Crystal record: HfZr3Se6 (R3)

HfZr3Se6 was derived from Hf2Se3 (R-3; itself a constructed crystal) by replacing 75% of the Hf by Zr in an ordered pattern.

Method
VASP relaxed the cell in r2SCAN, with PBE PAW potentials (Se, Zr_sv, Hf_pv), a 450 eV cutoff, Gaussian smearing of 0.1 eV. A copy was also relaxed with PBEsol (VASP) and the machine-learned potential PET-MAD-S 1.6.

Computing times, on virtual CPUs of a shared Intel Xeon server
Method | k-points | One run
r2SCAN (VASP) | 6×6×6 | 3.6 min on 6 CPUs
PBEsol (VASP) | 6×6×6 | 3.1 min on 2 CPUs
PET-MAD-S 1.6 | n/a | under 1 s on 1 CPU
One run is the wall time to compute the 10-atom cell from scratch, at fixed geometry with those k-points, plus any analysis of its bands, orbitals and charges, which differs between methods.

The density of states is a broadened average over interpolated bands, and can be 20% or more from the value at the Fermi level itself.

Structure
The crystal is trigonal (R3). Its primitive cell in POSCAR format:
HfZr3Se6
1.0
3.2651 1.8851 6.392
-3.2651 1.8851 6.392
0 -3.7702 6.392
Se Zr Hf
6 3 1
Direct
0.2547 0.5832 0.9166
0.7403 0.4262 0.0777
0.5832 0.9166 0.2547
0.4262 0.0777 0.7403
0.9166 0.2547 0.5832
0.0777 0.7403 0.4262
0.0017 0.0017 0.0017
0.4996 0.4996 0.4996
0.1645 0.1645 0.1645
0.8354 0.8354 0.8354

Stability
At 0 K, PET-MAD-S 1.6 finds no imaginary vibration in a supercell of 80 atoms.

Properties
Property | r2SCAN | PBEsol | PET-MAD-S 1.6
Formation energy (eV/atom) | −1.542 | −1.375 | −1.562
Volume per atom (Å³) | 23.61 | 22.58 | 23.77
Bulk modulus (GPa) | n/a | n/a | 67
Density of states within 0.4 eV of E_F (states/eV per atom) | 0.45 | 0.45 | n/a

It has no band gap in r2SCAN, and the states at the Fermi level are mainly Zr d.